Relaxed surfaces of TiVC2 (P4/nmm)

Miller indices refer to the conventional cell with roughly a = 3.0 Å, c = 8.5 Å. A slab's termination, or an adsorbate's site, needn't be the most stable one. Unless it was free, the lattice is the bulk crystal's, which may come from another functional.

A (110) slab (20 C, 10 Ti and 10 V atoms), relaxed in r2SCAN:
40
Lattice="4.2387 0 0 0 8.4594 0 0 0 23.1774" pbc="T T F"
C 0 1.114 7.272
C 2.119 7.346 7.272
Ti 2.119 1.098 7.375
C 2.119 3.23 7.392
C 0 5.229 7.392
Ti 0 7.361 7.375
V 0 3.215 7.574
V 2.119 5.245 7.574
C 2.119 1.088 9.432
C 0 7.372 9.432
Ti 0 1.053 9.486
C 0 3.203 9.486
C 2.119 5.256 9.486
Ti 2.119 7.406 9.486
V 2.119 3.16 9.562
V 0 5.3 9.562
C 0 1.083 11.589
Ti 2.119 1.067 11.589
V 0 3.2 11.589
C 2.119 3.2 11.589
C 0 5.26 11.589
V 2.119 5.26 11.589
Ti 0 7.392 11.589
C 2.119 7.377 11.589
V 2.119 3.16 13.615
V 0 5.3 13.615
Ti 0 1.053 13.691
C 2.119 1.088 13.746
C 0 3.203 13.692
C 2.119 5.256 13.692
C 0 7.372 13.746
Ti 2.119 7.406 13.691
V 0 3.215 15.604
V 2.119 5.245 15.604
Ti 2.119 1.098 15.803
C 2.119 3.23 15.785
C 0 5.229 15.785
Ti 0 7.361 15.803
C 0 1.114 15.906
C 2.119 7.346 15.906

A (110) slab with F added as an adsorbate (40 C, 1 F, 20 Ti and 20 V atoms), relaxed in r2SCAN with the first 48 atoms held:
81
Lattice="-8.4774 0 0 -4.2387 -8.4594 0 0 0 23.1774" pbc="T T F"
C -8.477 -7.346 6.022
C -4.239 -7.346 6.022
C -6.358 -1.114 6.022
C -2.119 -1.114 6.022
Ti -10.597 -7.361 6.125
Ti -6.358 -7.361 6.125
C -10.597 -5.229 6.142
C -6.358 -5.229 6.142
C -8.477 -3.23 6.142
C -4.239 -3.23 6.142
Ti -8.477 -1.098 6.125
Ti -4.239 -1.098 6.125
V -8.477 -5.245 6.324
V -4.239 -5.245 6.324
V -6.358 -3.215 6.324
V -2.119 -3.215 6.324
C -10.597 -7.372 8.182
Ti -8.477 -7.406 8.236
C -6.358 -7.372 8.182
Ti -4.239 -7.406 8.236
C -8.477 -5.256 8.236
C -4.239 -5.256 8.236
C -6.358 -3.203 8.236
C -2.119 -3.203 8.236
C -8.477 -1.088 8.182
Ti -6.358 -1.053 8.236
C -4.239 -1.088 8.182
Ti -2.119 -1.053 8.236
V -10.597 -5.3 8.312
V -6.358 -5.3 8.312
V -8.477 -3.16 8.312
V -4.239 -3.16 8.312
Ti -10.597 -7.392 10.339
C -8.477 -7.377 10.339
Ti -6.358 -7.392 10.339
C -4.239 -7.377 10.339
C -10.597 -5.26 10.339
V -8.477 -5.26 10.339
C -6.358 -5.26 10.339
V -4.239 -5.26 10.339
C -8.477 -3.2 10.339
V -6.358 -3.2 10.339
C -4.239 -3.2 10.339
V -2.119 -3.2 10.339
Ti -8.477 -1.067 10.339
C -6.358 -1.083 10.339
Ti -4.239 -1.067 10.339
C -2.119 -1.083 10.339
Ti -8.477 -7.413 12.441
V -10.599 -5.304 12.367
C -8.477 -5.257 12.439
V -6.355 -5.304 12.367
C -4.239 -5.263 12.439
C -6.359 -3.202 12.444
V -4.238 -3.156 12.363
C -2.118 -3.202 12.444
V -8.478 -3.122 12.381
C -10.599 -7.379 12.502
C -6.355 -7.379 12.502
Ti -4.239 -7.429 12.458
C -8.477 -1.098 12.484
Ti -6.38 -1.056 12.466
C -4.239 -1.094 12.489
Ti -2.097 -1.056 12.466
V -8.477 -5.238 14.349
V -4.239 -5.263 14.353
V -6.353 -3.214 14.358
V -2.124 -3.214 14.358
C -10.594 -5.231 14.525
C -6.36 -5.231 14.525
C -8.477 -3.243 14.539
C -4.239 -3.233 14.525
Ti -10.589 -7.36 14.559
Ti -6.365 -7.36 14.559
Ti -4.239 -1.106 14.553
C -8.477 -7.345 14.653
C -4.239 -7.315 14.671
C -6.336 -1.121 14.652
C -2.142 -1.121 14.652
Ti -8.477 -1.112 14.892
F -8.477 -1.151 16.691

A (110) slab with F added as an adsorbate (40 C, 1 F, 20 Ti and 20 V atoms), relaxed in r2SCAN with the first 48 atoms held:
81
Lattice="-8.4774 0 0 -4.2387 -8.4594 0 0 0 23.1774" pbc="T T F"
C -8.477 -7.346 6.022
C -4.239 -7.346 6.022
C -6.358 -1.114 6.022
C -2.119 -1.114 6.022
Ti -10.597 -7.361 6.125
Ti -6.358 -7.361 6.125
C -10.597 -5.229 6.142
C -6.358 -5.229 6.142
C -8.477 -3.23 6.142
C -4.239 -3.23 6.142
Ti -8.477 -1.098 6.125
Ti -4.239 -1.098 6.125
V -8.477 -5.245 6.324
V -4.239 -5.245 6.324
V -6.358 -3.215 6.324
V -2.119 -3.215 6.324
C -10.597 -7.372 8.182
Ti -8.477 -7.406 8.236
C -6.358 -7.372 8.182
Ti -4.239 -7.406 8.236
C -8.477 -5.256 8.236
C -4.239 -5.256 8.236
C -6.358 -3.203 8.236
C -2.119 -3.203 8.236
C -8.477 -1.088 8.182
Ti -6.358 -1.053 8.236
C -4.239 -1.088 8.182
Ti -2.119 -1.053 8.236
V -10.597 -5.3 8.312
V -6.358 -5.3 8.312
V -8.477 -3.16 8.312
V -4.239 -3.16 8.312
Ti -10.597 -7.392 10.339
C -8.477 -7.377 10.339
Ti -6.358 -7.392 10.339
C -4.239 -7.377 10.339
C -10.597 -5.26 10.339
V -8.477 -5.26 10.339
C -6.358 -5.26 10.339
V -4.239 -5.26 10.339
C -8.477 -3.2 10.339
V -6.358 -3.2 10.339
C -4.239 -3.2 10.339
V -2.119 -3.2 10.339
Ti -8.477 -1.067 10.339
C -6.358 -1.083 10.339
Ti -4.239 -1.067 10.339
C -2.119 -1.083 10.339
Ti -8.477 -7.4 12.438
V -10.704 -5.285 12.378
V -6.251 -5.285 12.378
C -8.477 -5.248 12.437
V -8.477 -3.164 12.361
C -6.358 -3.205 12.442
V -4.239 -3.21 12.38
C -2.119 -3.205 12.442
Ti -6.356 -1.052 12.438
Ti -2.121 -1.052 12.438
C -10.602 -7.371 12.499
C -6.353 -7.371 12.499
Ti -4.239 -7.382 12.468
C -4.239 -5.264 12.459
C -8.477 -1.094 12.49
C -4.239 -1.08 12.488
V -8.477 -5.241 14.33
V -6.357 -3.21 14.354
V -2.121 -3.21 14.354
C -10.575 -5.232 14.533
C -6.379 -5.232 14.533
C -8.477 -3.229 14.516
C -4.239 -3.207 14.523
Ti -8.477 -1.099 14.545
Ti -4.239 -1.102 14.539
Ti -10.59 -7.372 14.555
Ti -6.365 -7.372 14.555
C -8.477 -7.349 14.635
C -6.356 -1.118 14.644
C -2.121 -1.118 14.644
C -4.239 -7.392 14.653
V -4.239 -5.246 14.657
F -4.239 -5.202 16.45
